Relaxed crystal structures

Ba7Ti20IrO36 (P1), relaxed in r2SCAN+U:
{"group": "P1", "cell": {"a": 8.982, "b": 12.98, "c": 8.132, "alpha": 108.64, "beta": 117.16, "gamma": 81.97}, "sites": [["Ir", "1a", 1.0028, 0.2261, 0.5365], ["Ba", "1a", 0.4961, 0.1643, 0.8298], ["Ba", "1a", 0.0004, 0.8349, 0.9172], ["Ba", "1a", 0.4976, 0.8383, 0.1691], ["Ba", "1a", 0.0002, 0.1623, 0.0842], ["Ba", "1a", 0.5053, 0.1634, 0.333], ["Ba", "1a", 0.0023, 0.8377, 0.4237], ["Ba", "1a", 0.5043, 0.8395, 0.6721], ["Ti", "1a", 0.7485, -0.0029, 0.6077], ["Ti", "1a", 0.2417, 0.0052, 0.3917], ["Ti", "1a", 0.7459, 0.4977, 0.1277], ["Ti", "1a", 0.246, 0.5013, 0.8711], ["Ti", "1a", -0.0025, 0.5086, 0.5003], ["Ti", "1a", 0.4983, 0.498, 0.7463], ["Ti", "1a", 0.7568, 0.3122, 0.7815], ["Ti", "1a", 0.2534, 0.3227, 0.5319], ["Ti", "1a", 0.7487, 0.6844, 0.9698], ["Ti", "1a", 0.255, 0.678, 0.7145], ["Ti", "1a", 0.753, 0.0056, 0.1269], ["Ti", "1a", 0.2391, -0.0018, 0.8789], ["Ti", "1a", 0.7468, 0.5045, 0.6169], ["Ti", "1a", 0.2486, 0.5, 0.3725], ["Ti", "1a", -0.0105, 0.504, -0.0035], ["Ti", "1a", 0.4954, 0.4972, 0.2441], ["Ti", "1a", 0.7497, 0.3301, 0.2917], ["Ti", "1a", 0.2386, 0.3104, 0.0213], ["Ti", "1a", 0.7459, 0.6745, 0.4585], ["Ti", "1a", 0.2503, 0.6842, 0.2177], ["O", "1a", -0.0032, 0.5018, 0.7457], ["O", "1a", 0.496, 0.497, -0.0032], ["O", "1a", 0.7568, 0.0047, 0.8984], ["O", "1a", 0.2606, -0.003, 0.6246], ["O", "1a", 1.0066, -0.0044, 0.7597], ["O", "1a", 0.5108, -0.0001, 0.5078], ["O", "1a", 0.7495, 0.163, 0.7156], ["O", "1a", 0.2592, 0.1586, 0.4517], ["O", "1a", 0.7525, 0.8363, 0.0485], ["O", "1a", 0.259, 0.8403, 0.7964], ["O", "1a", 0.7473, 0.3342, 0.0355], ["O", "1a", 0.2284, 0.3237, 0.7801], ["O", "1a", 0.7479, 0.6655, 0.2007], ["O", "1a", 0.2506, 0.6676, 0.9643], ["O", "1a", 0.9985, 0.3383, 0.9287], ["O", "1a", 0.5019, 0.3309, 0.6659], ["O", "1a", 1.0007, 0.6706, 0.0857], ["O", "1a", 0.5027, 0.6671, 0.835], ["O", "1a", -0.0028, 0.5054, 0.251], ["O", "1a", 0.4996, 0.4996, 0.4957], ["O", "1a", 0.7521, -0.0062, 0.3833], ["O", "1a", 0.2566, -0.001, 0.1185], ["O", "1a", 1.0118, -0.01, 0.2472], ["O", "1a", 0.517, 0.0066, 1.0154], ["O", "1a", 0.7852, 0.1636, 0.2522], ["O", "1a", 0.257, 0.1617, 0.966], ["O", "1a", 0.7524, 0.8387, 0.5506], ["O", "1a", 0.2583, 0.8353, 0.296], ["O", "1a", 0.7495, 0.3387, 0.5542], ["O", "1a", 0.2507, 0.3326, 0.281], ["O", "1a", 0.7488, 0.6669, 0.7138], ["O", "1a", 0.2527, 0.6683, 0.4524], ["O", "1a", 1.005, 0.3484, 0.4038], ["O", "1a", 0.4965, 0.3311, 0.1589], ["O", "1a", 1.0052, 0.6709, 0.5868], ["O", "1a", 0.498, 0.665, 0.3302]]}

Ba7RhTi20O36 (P1), relaxed in r2SCAN+U:
{"group": "P1", "cell": {"a": 8.957, "b": 12.976, "c": 8.072, "alpha": 108.13, "beta": 116.75, "gamma": 82.02}, "sites": [["Rh", "1a", 0.9672, 0.2144, 0.5316], ["Ba", "1a", 0.4992, 0.1632, 0.8312], ["Ba", "1a", -0.0003, 0.8365, 0.9173], ["Ba", "1a", 0.499, 0.8388, 0.1718], ["Ba", "1a", 0.0016, 0.1634, 0.0825], ["Ba", "1a", 0.5029, 0.1644, 0.3335], ["Ba", "1a", 0.0005, 0.8387, 0.4199], ["Ba", "1a", 0.5045, 0.8396, 0.6708], ["Ti", "1a", 0.7621, -0.0016, 0.6162], ["Ti", "1a", 0.2523, 0.0058, 0.395], ["Ti", "1a", 0.7493, 0.5001, 0.1263], ["Ti", "1a", 0.2492, 0.5018, 0.8762], ["Ti", "1a", 0.0072, 0.5055, 0.5053], ["Ti", "1a", 0.4943, 0.4993, 0.746], ["Ti", "1a", 0.756, 0.3127, 0.7815], ["Ti", "1a", 0.2494, 0.3212, 0.5397], ["Ti", "1a", 0.7482, 0.6849, 0.9682], ["Ti", "1a", 0.2515, 0.6816, 0.7161], ["Ti", "1a", 0.7627, 0.0062, 0.1299], ["Ti", "1a", 0.2554, 0.001, 0.8853], ["Ti", "1a", 0.7495, 0.5025, 0.6197], ["Ti", "1a", 0.2496, 0.4922, 0.3753], ["Ti", "1a", 0.0049, 0.5026, 0.0036], ["Ti", "1a", 0.4938, 0.4989, 0.2453], ["Ti", "1a", 0.7463, 0.3269, 0.2831], ["Ti", "1a", 0.2429, 0.3128, 0.0201], ["Ti", "1a", 0.7485, 0.677, 0.4618], ["Ti", "1a", 0.2503, 0.6813, 0.2186], ["O", "1a", 0.0028, 0.5006, 0.7506], ["O", "1a", 0.4955, 0.5, -0.0029], ["O", "1a", 0.7476, 0.0013, 0.8842], ["O", "1a", 0.2515, -0.0039, 0.6195], ["O", "1a", 0.9938, -0.0025, 0.7487], ["O", "1a", 0.4914, 0.0012, 0.4954], ["O", "1a", 0.7442, 0.1628, 0.7093], ["O", "1a", 0.2469, 0.1596, 0.4491], ["O", "1a", 0.7475, 0.8363, 0.0447], ["O", "1a", 0.2485, 0.8369, 0.7891], ["O", "1a", 0.749, 0.3332, 0.0325], ["O", "1a", 0.247, 0.3317, 0.794], ["O", "1a", 0.7482, 0.6678, 0.2009], ["O", "1a", 0.2498, 0.6674, 0.9567], ["O", "1a", 0.999, 0.3344, 0.9202], ["O", "1a", 0.499, 0.3318, 0.6649], ["O", "1a", 0.9993, 0.67, 0.0852], ["O", "1a", 0.4995, 0.6694, 0.8334], ["O", "1a", 0.0026, 0.5009, 0.2515], ["O", "1a", 0.4971, 0.4986, 0.4966], ["O", "1a", 0.745, -0.0023, 0.3756], ["O", "1a", 0.2463, -0.0013, 0.112], ["O", "1a", 0.9973, -0.0053, 0.2411], ["O", "1a", 0.4936, 0.001, 0.9976], ["O", "1a", 0.7535, 0.1609, 0.211], ["O", "1a", 0.2513, 0.1616, 0.9574], ["O", "1a", 0.7465, 0.8409, 0.545], ["O", "1a", 0.2492, 0.834, 0.2916], ["O", "1a", 0.7512, 0.3335, 0.5501], ["O", "1a", 0.249, 0.3314, 0.2808], ["O", "1a", 0.7493, 0.6677, 0.716], ["O", "1a", 0.2505, 0.6614, 0.4554], ["O", "1a", 1.0013, 0.3378, 0.4128], ["O", "1a", 0.4985, 0.3307, 0.1621], ["O", "1a", 0.998, 0.6716, 0.5833], ["O", "1a", 0.4984, 0.6677, 0.3331]]}

Ba7BiTi20O36 (P1), relaxed in r2SCAN+U:
{"group": "P1", "cell": {"a": 8.991, "b": 12.969, "c": 8.094, "alpha": 108.21, "beta": 116.78, "gamma": 81.94}, "sites": [["Bi", "1a", 1.0227, 0.1292, 0.5282], ["Ba", "1a", 0.4996, 0.1696, 0.8334], ["Ba", "1a", -0.0011, 0.8301, 0.913], ["Ba", "1a", 0.5034, 0.8294, 0.1647], ["Ba", "1a", -0.0003, 0.1667, 0.08], ["Ba", "1a", 0.5036, 0.1689, 0.3338], ["Ba", "1a", 0.0002, 0.8283, 0.4122], ["Ba", "1a", 0.5009, 0.831, 0.6632], ["Ti", "1a", 0.7611, -0.0041, 0.6186], ["Ti", "1a", 0.2637, -0.0079, 0.3652], ["Ti", "1a", 0.7498, 0.4963, 0.1263], ["Ti", "1a", 0.2495, 0.5004, 0.8727], ["Ti", "1a", 0.0059, 0.5017, 0.5039], ["Ti", "1a", 0.497, 0.4984, 0.7474], ["Ti", "1a", 0.7567, 0.3123, 0.779], ["Ti", "1a", 0.2476, 0.3273, 0.5388], ["Ti", "1a", 0.7491, 0.6787, 0.9639], ["Ti", "1a", 0.2512, 0.6816, 0.7141], ["Ti", "1a", 0.7385, 0, 0.107], ["Ti", "1a", 0.2488, 0.0005, 0.8757], ["Ti", "1a", 0.7495, 0.5003, 0.621], ["Ti", "1a", 0.2496, 0.4992, 0.3742], ["Ti", "1a", 0.001, 0.5001, 0.0004], ["Ti", "1a", 0.4958, 0.4972, 0.2462], ["Ti", "1a", 0.7541, 0.324, 0.2927], ["Ti", "1a", 0.2456, 0.3162, 0.0278], ["Ti", "1a", 0.7498, 0.6734, 0.4605], ["Ti", "1a", 0.2509, 0.672, 0.2113], ["O", "1a", 0.0025, 0.5004, 0.751], ["O", "1a", 0.4969, 0.4992, -0.0017], ["O", "1a", 0.7502, -0.0007, 0.8823], ["O", "1a", 0.2315, 0.0072, 0.6239], ["O", "1a", 0.9926, -0.0004, 0.7506], ["O", "1a", 0.4931, 0.0023, 0.5013], ["O", "1a", 0.745, 0.1621, 0.7085], ["O", "1a", 0.2287, 0.1607, 0.4612], ["O", "1a", 0.7507, 0.8366, 0.0449], ["O", "1a", 0.2505, 0.8362, 0.7929], ["O", "1a", 0.7499, 0.3315, 0.0335], ["O", "1a", 0.2504, 0.3329, 0.7991], ["O", "1a", 0.7496, 0.6663, 0.2011], ["O", "1a", 0.2507, 0.6659, 0.9498], ["O", "1a", 0.9971, 0.3323, 0.9173], ["O", "1a", 0.4976, 0.3301, 0.6639], ["O", "1a", 0.9996, 0.6689, 0.0836], ["O", "1a", 0.5006, 0.6694, 0.8343], ["O", "1a", 0.0031, 0.5002, 0.2522], ["O", "1a", 0.4963, 0.4997, 0.497], ["O", "1a", 0.7549, 0.0013, 0.3853], ["O", "1a", 0.2489, 0.0009, 0.1288], ["O", "1a", 0.999, 0.0035, 0.2659], ["O", "1a", 0.5046, 0.0007, 1.0037], ["O", "1a", 0.7612, 0.1592, 0.2187], ["O", "1a", 0.2498, 0.1648, 0.9599], ["O", "1a", 0.746, 0.8397, 0.5436], ["O", "1a", 0.2504, 0.8405, 0.2953], ["O", "1a", 0.7467, 0.334, 0.5494], ["O", "1a", 0.2488, 0.3301, 0.285], ["O", "1a", 0.7492, 0.668, 0.7143], ["O", "1a", 0.2504, 0.6677, 0.4647], ["O", "1a", 0.9995, 0.3332, 0.4166], ["O", "1a", 0.5019, 0.3297, 0.1663], ["O", "1a", 0.9988, 0.6704, 0.5843], ["O", "1a", 0.5006, 0.6672, 0.333]]}

Ba7CaTi20O36 (P1), relaxed in r2SCAN+U:
{"group": "P1", "cell": {"a": 9.023, "b": 12.854, "c": 8.053, "alpha": 108.2, "beta": 116.66, "gamma": 82.01}, "sites": [["Ca", "1a", 1.0328, 0.1488, 0.5794], ["Ba", "1a", 0.5021, 0.1669, 0.8334], ["Ba", "1a", 0.004, 0.8339, 0.9182], ["Ba", "1a", 0.4991, 0.8349, 0.1646], ["Ba", "1a", 0.0038, 0.166, 0.0823], ["Ba", "1a", 0.4995, 0.1674, 0.3328], ["Ba", "1a", 0.0046, 0.833, 0.417], ["Ba", "1a", 0.5003, 0.8349, 0.6674], ["Ti", "1a", 0.7617, 0.0071, 0.6216], ["Ti", "1a", 0.26, -0.0006, 0.3733], ["Ti", "1a", 0.7489, 0.4975, 0.1183], ["Ti", "1a", 0.2504, 0.4994, 0.8676], ["Ti", "1a", 0.0052, 0.5006, 0.5042], ["Ti", "1a", 0.4957, 0.4984, 0.7482], ["Ti", "1a", 0.7533, 0.3232, 0.7857], ["Ti", "1a", 0.2486, 0.3241, 0.5379], ["Ti", "1a", 0.7491, 0.675, 0.9636], ["Ti", "1a", 0.2515, 0.6743, 0.7117], ["Ti", "1a", 0.7608, -0.0039, 0.1219], ["Ti", "1a", 0.2585, 0.0007, 0.8723], ["Ti", "1a", 0.7497, 0.5013, 0.6331], ["Ti", "1a", 0.2514, 0.4984, 0.3793], ["Ti", "1a", 0.0023, 0.5005, 0.0027], ["Ti", "1a", 0.4916, 0.4971, 0.2455], ["Ti", "1a", 0.7558, 0.3135, 0.2908], ["Ti", "1a", 0.2462, 0.3232, 0.0298], ["Ti", "1a", 0.7492, 0.6846, 0.4668], ["Ti", "1a", 0.251, 0.6745, 0.2109], ["O", "1a", 0.0017, 0.5004, 0.7537], ["O", "1a", 0.4987, 0.4985, -0.0007], ["O", "1a", 0.7515, 0.0013, 0.8854], ["O", "1a", 0.2422, 0.0025, 0.6276], ["O", "1a", 0.9932, 0.0022, 0.7443], ["O", "1a", 0.4939, 0.0019, 0.5011], ["O", "1a", 0.7486, 0.1617, 0.7053], ["O", "1a", 0.2393, 0.1614, 0.4633], ["O", "1a", 0.7481, 0.8394, 0.0472], ["O", "1a", 0.2482, 0.8391, 0.7959], ["O", "1a", 0.7512, 0.3318, 0.0493], ["O", "1a", 0.2458, 0.3286, 0.7892], ["O", "1a", 0.7496, 0.666, 0.2148], ["O", "1a", 0.2505, 0.669, 0.9621], ["O", "1a", 0.9946, 0.3325, 0.9141], ["O", "1a", 0.5005, 0.3301, 0.6661], ["O", "1a", 0.9947, 0.6671, 0.0824], ["O", "1a", 0.5011, 0.6683, 0.8357], ["O", "1a", 0.0013, 0.4992, 0.2498], ["O", "1a", 0.5004, 0.4995, 0.5011], ["O", "1a", 0.7478, 0.0014, 0.3806], ["O", "1a", 0.2456, 0.0024, 0.1303], ["O", "1a", 0.9934, 0.0033, 0.2603], ["O", "1a", 0.4937, 0.0021, 1], ["O", "1a", 0.7542, 0.1631, 0.2175], ["O", "1a", 0.2409, 0.1607, 0.9444], ["O", "1a", 0.7493, 0.8368, 0.5445], ["O", "1a", 0.2491, 0.8399, 0.2969], ["O", "1a", 0.7498, 0.3337, 0.5383], ["O", "1a", 0.2485, 0.33, 0.2894], ["O", "1a", 0.7499, 0.6681, 0.7045], ["O", "1a", 0.2504, 0.6676, 0.4588], ["O", "1a", 0.9967, 0.3314, 0.4179], ["O", "1a", 0.5075, 0.3316, 0.1706], ["O", "1a", 0.9963, 0.6677, 0.583], ["O", "1a", 0.5079, 0.6656, 0.3373]]}

Ba7CrTi20O36 (P1), relaxed in r2SCAN+U:
{"group": "P1", "cell": {"a": 9.02, "b": 12.896, "c": 8.112, "alpha": 108.43, "beta": 116.77, "gamma": 81.83}, "sites": [["Cr", "1a", 1.001, 0.1663, 0.4253], ["Ba", "1a", 0.4975, 0.1665, 0.8259], ["Ba", "1a", 0.0022, 0.8336, 0.9132], ["Ba", "1a", 0.496, 0.8334, 0.1607], ["Ba", "1a", 0.0009, 0.1641, 0.0562], ["Ba", "1a", 0.5009, 0.1657, 0.3293], ["Ba", "1a", 0.0024, 0.8366, 0.4152], ["Ba", "1a", 0.5017, 0.8341, 0.6628], ["Ti", "1a", 0.7564, -0.0031, 0.6066], ["Ti", "1a", 0.2575, -0.0025, 0.3669], ["Ti", "1a", 0.7502, 0.4975, 0.1221], ["Ti", "1a", 0.252, 0.5066, 0.8855], ["Ti", "1a", 0.0029, 0.4992, 0.5012], ["Ti", "1a", 0.4932, 0.5002, 0.7439], ["Ti", "1a", 0.7568, 0.3132, 0.7737], ["Ti", "1a", 0.253, 0.3284, 0.5378], ["Ti", "1a", 0.7517, 0.683, 0.9679], ["Ti", "1a", 0.2501, 0.677, 0.7069], ["Ti", "1a", 0.7429, 0.0017, 0.1118], ["Ti", "1a", 0.2441, -0.0006, 0.8526], ["Ti", "1a", 0.7492, 0.5031, 0.6166], ["Ti", "1a", 0.252, 0.4981, 0.3666], ["Ti", "1a", 0.0041, 0.5008, 0.0029], ["Ti", "1a", 0.4969, 0.4993, 0.2458], ["Ti", "1a", 0.7442, 0.3275, 0.284], ["Ti", "1a", 0.2453, 0.3158, 0.0179], ["Ti", "1a", 0.7494, 0.6759, 0.4579], ["Ti", "1a", 0.2512, 0.6751, 0.2125], ["O", "1a", 0.0015, 0.5015, 0.7498], ["O", "1a", 0.4979, 0.5019, -0.003], ["O", "1a", 0.753, 0.0024, 0.8904], ["O", "1a", 0.258, -0.0034, 0.636], ["O", "1a", 0.9991, -0.0032, 0.7508], ["O", "1a", 0.4971, 0.0021, 0.5023], ["O", "1a", 0.7456, 0.1621, 0.7065], ["O", "1a", 0.2409, 0.164, 0.4687], ["O", "1a", 0.7552, 0.8378, 0.0475], ["O", "1a", 0.2516, 0.8404, 0.7972], ["O", "1a", 0.7514, 0.3315, 0.0356], ["O", "1a", 0.2538, 0.3405, 0.8032], ["O", "1a", 0.7504, 0.668, 0.2022], ["O", "1a", 0.2493, 0.6701, 0.9528], ["O", "1a", 0.9994, 0.3324, 0.9165], ["O", "1a", 0.5068, 0.3348, 0.6699], ["O", "1a", 0.9996, 0.6687, 0.0839], ["O", "1a", 0.5077, 0.6675, 0.835], ["O", "1a", 0.0027, 0.4988, 0.2538], ["O", "1a", 0.5, 0.5011, 0.4986], ["O", "1a", 0.7431, -0.0053, 0.377], ["O", "1a", 0.2479, 0.0032, 0.1368], ["O", "1a", 1.0004, 0.0096, 0.2725], ["O", "1a", 0.5059, 0.0017, 1.0067], ["O", "1a", 0.7597, 0.1619, 0.2268], ["O", "1a", 0.2551, 0.1611, 0.9631], ["O", "1a", 0.7476, 0.8399, 0.5465], ["O", "1a", 0.2466, 0.8411, 0.2937], ["O", "1a", 0.7461, 0.3377, 0.5494], ["O", "1a", 0.2496, 0.3325, 0.2921], ["O", "1a", 0.7511, 0.6678, 0.7156], ["O", "1a", 0.2508, 0.668, 0.4609], ["O", "1a", 0.9962, 0.3287, 0.4235], ["O", "1a", 0.4995, 0.3289, 0.1628], ["O", "1a", 0.9948, 0.6664, 0.5798], ["O", "1a", 0.4994, 0.6695, 0.3325]]}
